Relaxed surfaces of Ta2ReOs (Fm-3m)

Miller indices refer to the conventional cell with roughly a = 6.4 Å. A slab's termination, or an adsorbate's site, needn't be the most stable one. Unless it was free, the lattice is the bulk crystal's, which may come from another functional.

A (110) slab (4 Os, 4 Re and 8 Ta atoms), relaxed in RPBE:
16
Lattice="4.5357 0 0 0 6.4145 0 0 0 21.7036" pbc="T T F"
Ta 2.268 1.604 7.422
Ta 2.268 4.811 7.422
Re 0 0 7.588
Os 0 3.207 7.611
Os 2.268 0 9.715
Ta 0 1.597 9.681
Re 2.268 3.207 9.71
Ta 0 4.817 9.681
Re 0 0 11.994
Ta 2.268 1.61 12.023
Os 0 3.207 11.989
Ta 2.268 4.804 12.023
Os 2.268 0 14.093
Re 2.268 3.207 14.116
Ta 0 1.604 14.281
Ta 0 4.811 14.281

A (110) slab with H added as an adsorbate (1 H, 8 Os, 8 Re and 16 Ta atoms), relaxed in RPBE with the first 16 atoms held:
33
Lattice="4.5357 6.4145 0 -4.5357 6.4145 0 0 0 21.7036" pbc="T T F"
Ta -2.268 4.811 6.172
Ta 2.268 4.811 6.172
Ta -2.268 8.018 6.172
Ta 2.268 8.018 6.172
Re 0 0 6.338
Re 0 6.414 6.338
Os 0 3.207 6.361
Os 0 9.622 6.361
Ta 0 1.597 8.431
Ta 0 4.817 8.431
Ta 0 8.012 8.431
Ta 0 11.232 8.431
Re -2.268 3.207 8.46
Re 2.268 3.207 8.46
Os -2.268 6.414 8.465
Os 2.268 6.414 8.465
Re -0.003 0.005 10.748
Os -0.007 3.207 10.745
Re -0.003 6.41 10.748
Os 0.012 9.622 10.749
Ta -2.273 4.809 10.767
Ta 2.269 4.803 10.77
Ta -2.267 8.026 10.77
Ta 2.263 8.02 10.767
Os -2.279 6.417 12.84
Os 2.257 6.412 12.84
Re 2.26 3.207 12.861
Re 2.224 9.622 12.872
Ta 0.016 1.577 13.041
Ta 0.016 4.838 13.041
Ta -0.006 8.022 13.044
Ta -0.006 11.222 13.044
H -0.947 3.207 14.091

A (110) slab with H added as an adsorbate (1 H, 8 Os, 8 Re and 16 Ta atoms), relaxed in RPBE with the first 16 atoms held:
33
Lattice="4.5357 6.4145 0 -4.5357 6.4145 0 0 0 21.7036" pbc="T T F"
Ta -2.268 4.811 6.172
Ta 2.268 4.811 6.172
Ta -2.268 8.018 6.172
Ta 2.268 8.018 6.172
Re 0 0 6.338
Re 0 6.414 6.338
Os 0 3.207 6.361
Os 0 9.622 6.361
Ta 0 1.597 8.431
Ta 0 4.817 8.431
Ta 0 8.012 8.431
Ta 0 11.232 8.431
Re -2.268 3.207 8.46
Re 2.268 3.207 8.46
Os -2.268 6.414 8.465
Os 2.268 6.414 8.465
Os -0.002 3.212 10.738
Os -0.002 9.617 10.738
Ta -2.271 4.8 10.767
Ta 2.27 4.804 10.771
Re -4.526 6.415 10.754
Re -0.006 6.415 10.753
Ta -2.271 8.029 10.767
Ta 2.27 8.025 10.771
Os 2.277 6.415 12.842
Re 2.265 3.208 12.861
Os -2.326 6.414 12.867
Re 2.265 9.621 12.861
Ta -0.003 1.603 13.046
Ta 0.013 4.778 13.028
Ta 0.013 8.051 13.028
Ta -0.003 11.226 13.046
H -1.024 6.415 14.082

A (110) slab with H added as an adsorbate (1 H, 8 Os, 8 Re and 16 Ta atoms), relaxed in RPBE with the first 16 atoms held:
33
Lattice="4.5357 6.4145 0 -4.5357 6.4145 0 0 0 21.7036" pbc="T T F"
Ta -2.268 4.811 6.172
Ta 2.268 4.811 6.172
Ta -2.268 8.018 6.172
Ta 2.268 8.018 6.172
Re 0 0 6.338
Re 0 6.414 6.338
Os 0 3.207 6.361
Os 0 9.622 6.361
Ta 0 1.597 8.431
Ta 0 4.817 8.431
Ta 0 8.012 8.431
Ta 0 11.232 8.431
Re -2.268 3.207 8.46
Re 2.268 3.207 8.46
Os -2.268 6.414 8.465
Os 2.268 6.414 8.465
Os 0 3.207 10.743
Os 0 9.622 10.743
Ta -2.268 4.779 10.752
Ta 2.268 4.81 10.774
Re -4.508 6.414 10.753
Re -0.028 6.414 10.753
Ta 2.268 8.019 10.774
Ta -2.268 8.05 10.752
Os 2.268 6.414 12.845
Re 2.268 3.222 12.862
Os -2.268 6.414 12.906
Re 2.268 9.607 12.862
Ta 0.008 1.616 13.03
Ta -0.008 4.799 13.03
Ta -0.008 8.03 13.03
Ta 0.008 11.213 13.03
H -2.268 6.414 14.577
